Relaxed structures: Fm-3m BaSe(100) on P-3m1 Rb2PtC2(10-10)

5 cells of BaSe(100) on 4 of Rb2PtC2(10-10), with [031] along [0001]; the film is strained by +2.4% and −0.7% in the plane and +0.0% along its normal. The learned potential PET-MAD placed the film on the substrate, for up to three pairs of terminations. DFT then relaxed up to 6 Å on each side of the interface, with the rest of the substrate held and the rest of the film rigid, and the same atoms of each slab alone.

The interface (30 Ba, 40 C, 20 Pt, 40 Rb and 30 Se atoms), relaxed in r2SCAN+rVV10:
160
Lattice="10.3811 0 0 0 10.7036 0 0 0 56" pbc="T T F"
Rb 1.634 2.676 7.481
Rb 6.825 2.676 7.481
Rb 1.634 8.028 7.481
Rb 6.825 8.028 7.481
C 1.748 5.347 8.919
C 3.013 5.347 8.901
Pt 4.974 5.344 8.883
C 6.939 5.347 8.919
C 8.204 5.347 8.901
Pt 10.165 5.344 8.883
C 1.748 10.699 8.919
C 3.013 10.699 8.901
Pt 4.974 10.695 8.883
C 6.939 10.699 8.919
C 8.204 10.699 8.901
Pt 10.165 10.695 8.883
Rb 3.738 2.674 10.481
Rb 8.928 2.674 10.481
Rb 3.738 8.025 10.481
Rb 8.928 8.025 10.481
Rb 1.412 0.001 11.959
Rb 6.603 0.001 11.959
Rb 1.412 5.353 11.959
Rb 6.603 5.353 11.959
Pt 0 2.676 13.501
C 1.96 2.676 13.501
C 3.23 2.676 13.501
Pt 5.191 2.676 13.501
C 7.151 2.676 13.501
C 8.421 2.676 13.501
Pt 0 8.028 13.501
C 1.96 8.028 13.501
C 3.23 8.028 13.501
Pt 5.191 8.028 13.501
C 7.151 8.028 13.501
C 8.421 8.028 13.501
Rb 3.723 0 15.046
Rb 8.914 0 15.046
Rb 3.723 5.352 15.046
Rb 8.914 5.352 15.046
Rb 1.467 2.676 16.591
Rb 6.658 2.676 16.591
Rb 1.467 8.028 16.591
Rb 6.658 8.028 16.591
Pt 0 0 18.136
C 1.96 0 18.136
C 3.23 0 18.136
Pt 5.191 0 18.136
C 7.151 0 18.136
C 8.421 0 18.136
Pt 0 5.352 18.136
C 1.96 5.352 18.136
C 3.23 5.352 18.136
Pt 5.191 5.352 18.136
C 7.151 5.352 18.136
C 8.421 5.352 18.136
Rb 3.723 2.676 19.681
Rb 8.914 2.676 19.681
Rb 3.723 8.028 19.681
Rb 8.914 8.028 19.681
Rb 1.467 0 21.226
Rb 6.658 0 21.226
Rb 1.467 5.352 21.226
Rb 6.658 5.352 21.226
Pt 0 2.676 22.771
C 1.96 2.676 22.771
C 3.23 2.676 22.771
Pt 5.191 2.676 22.771
C 7.151 2.676 22.771
C 8.421 2.676 22.771
Pt 0 8.028 22.771
C 1.96 8.028 22.771
C 3.23 8.028 22.771
Pt 5.191 8.028 22.771
C 7.151 8.028 22.771
C 8.421 8.028 22.771
Rb 8.916 0 24.345
Rb 3.753 10.697 24.337
Rb 3.738 5.35 24.382
Rb 8.982 5.354 24.361
Rb 1.532 2.66 25.846
Rb 6.59 7.971 25.833
Rb 1.402 8.098 25.808
Rb 6.716 2.659 25.868
C 7.27 0.027 27.446
Pt 0.12 0.081 27.418
C 8.537 0.134 27.421
C 2.265 5.29 27.429
Pt 0.305 5.442 27.418
C 3.346 10.555 27.404
Pt 5.315 10.575 27.432
C 2.081 10.662 27.422
C 3.532 5.211 27.491
C 8.721 5.485 27.47
Pt 5.496 5.277 27.605
C 7.457 5.398 27.583
Rb 3.937 2.462 28.788
Rb 9.08 2.877 28.783
Rb 3.341 7.828 28.806
Rb 8.559 8.209 28.761
Ba 6.391 5.283 31.636
Se 5.377 2.113 31.944
Ba 8.503 0.889 32.001
Se 9.504 4.143 31.983
Se 3.319 6.399 31.987
Ba 0.233 7.354 32.049
Se 7.479 8.448 31.977
Ba 4.388 9.668 31.986
Se 1.253 10.616 31.991
Ba 2.213 3.177 32.092
Se 8.497 0.961 35.219
Ba 5.405 2.104 35.221
Se 2.264 3.146 35.249
Ba 9.494 4.191 35.233
Se 6.423 5.273 35.166
Ba 3.355 6.362 35.231
Se 0.209 7.392 35.236
Ba 7.457 8.44 35.233
Se 4.371 9.586 35.217
Ba 1.242 10.614 35.241
Ba 8.506 0.99 38.53
Se 5.391 2.061 38.53
Ba 2.277 3.131 38.53
Se 9.544 4.201 38.53
Ba 6.429 5.272 38.53
Se 3.315 6.342 38.53
Ba 0.201 7.413 38.53
Se 7.468 8.483 38.53
Ba 4.353 9.553 38.53
Se 1.239 10.624 38.53
Se 8.506 0.99 41.833
Ba 5.391 2.061 41.833
Se 2.277 3.131 41.833
Ba 9.544 4.201 41.833
Se 6.429 5.272 41.833
Ba 3.315 6.342 41.833
Se 0.201 7.413 41.833
Ba 7.468 8.483 41.833
Se 4.353 9.553 41.833
Ba 1.239 10.624 41.833
Ba 8.509 0.992 45.144
Se 5.393 2.058 45.138
Ba 2.281 3.132 45.144
Se 9.545 4.199 45.138
Ba 6.433 5.273 45.144
Se 3.316 6.34 45.138
Ba 0.204 7.414 45.144
Se 7.469 8.48 45.138
Ba 4.357 9.555 45.144
Se 1.24 10.621 45.138
Se 8.508 0.985 48.387
Ba 5.394 2.055 48.361
Se 2.28 3.126 48.387
Ba 9.546 4.196 48.361
Se 6.432 5.267 48.387
Ba 3.317 6.337 48.361
Se 0.203 7.408 48.387
Ba 7.47 8.477 48.361
Se 4.356 9.548 48.387
Ba 1.241 10.618 48.361

The strained slab of Fm-3m BaSe(100) alone (30 Ba and 30 Se atoms), relaxed in r2SCAN+rVV10:
60
Lattice="10.3811 0 0 0 10.7036 0 0 0 30.24" pbc="T T F"
Ba 8.534 0.975 6.943
Se 5.418 2.046 6.912
Ba 2.302 3.118 6.941
Se 9.569 4.185 6.911
Ba 6.455 5.255 6.939
Se 3.34 6.326 6.912
Ba 0.228 7.399 6.939
Se 7.493 8.468 6.912
Ba 4.382 9.541 6.939
Se 1.264 10.607 6.912
Se 8.53 0.98 10.166
Ba 5.416 2.049 10.158
Se 2.301 3.12 10.165
Ba 9.569 4.188 10.158
Se 6.453 5.261 10.164
Ba 3.339 6.329 10.158
Se 0.224 7.402 10.165
Ba 7.49 8.468 10.159
Se 4.378 9.542 10.164
Ba 1.262 10.608 10.158
Ba 8.528 0.981 13.471
Se 5.414 2.051 13.471
Ba 2.3 3.122 13.471
Se 9.566 4.192 13.471
Ba 6.452 5.262 13.471
Se 3.338 6.333 13.471
Ba 0.223 7.403 13.471
Se 7.49 8.473 13.471
Ba 4.376 9.544 13.471
Se 1.261 10.614 13.471
Se 8.528 0.981 16.774
Ba 5.414 2.051 16.774
Se 2.3 3.122 16.774
Ba 9.566 4.192 16.774
Se 6.452 5.262 16.774
Ba 3.338 6.333 16.774
Se 0.223 7.403 16.774
Ba 7.49 8.473 16.774
Se 4.376 9.544 16.774
Ba 1.261 10.614 16.774
Ba 8.532 0.982 20.085
Se 5.415 2.049 20.079
Ba 2.303 3.123 20.085
Se 9.568 4.189 20.079
Ba 6.456 5.263 20.085
Se 3.339 6.33 20.079
Ba 0.227 7.404 20.085
Se 7.491 8.471 20.079
Ba 4.38 9.545 20.085
Se 1.263 10.611 20.079
Se 8.531 0.976 23.329
Ba 5.416 2.046 23.302
Se 2.302 3.117 23.329
Ba 9.569 4.186 23.302
Se 6.455 5.257 23.329
Ba 3.34 6.327 23.302
Se 0.226 7.398 23.329
Ba 7.492 8.468 23.302
Se 4.379 9.539 23.329
Ba 1.264 10.608 23.302
